Relaxed structures: P63/mmc Mg(0001) on P63/mmc Hf(0001)

1 cell of Mg(0001) on 1 of Hf(0001), with [1-210] along [11-20]; the film is strained by +1.3% and +1.3% in the plane and −0.5% along its normal. The learned potential PET-MAD placed the film on the substrate, for up to three pairs of terminations. DFT then relaxed up to 6 Å on each side of the interface, with the rest of the substrate held and the rest of the film rigid, and the same atoms of each slab alone.

The slab of P63/mmc Hf(0001) alone (Hf5), relaxed in r2SCAN+rVV10:
5
Lattice="3.1827 0 0 -1.5914 2.7563 0 0 0 23.04" pbc="T T F"
Hf 1.588 0.919 6.534
Hf -0.001 1.836 8.955
Hf 1.591 0.919 11.517
Hf -0.012 1.843 14.077
Hf 1.565 0.933 16.44
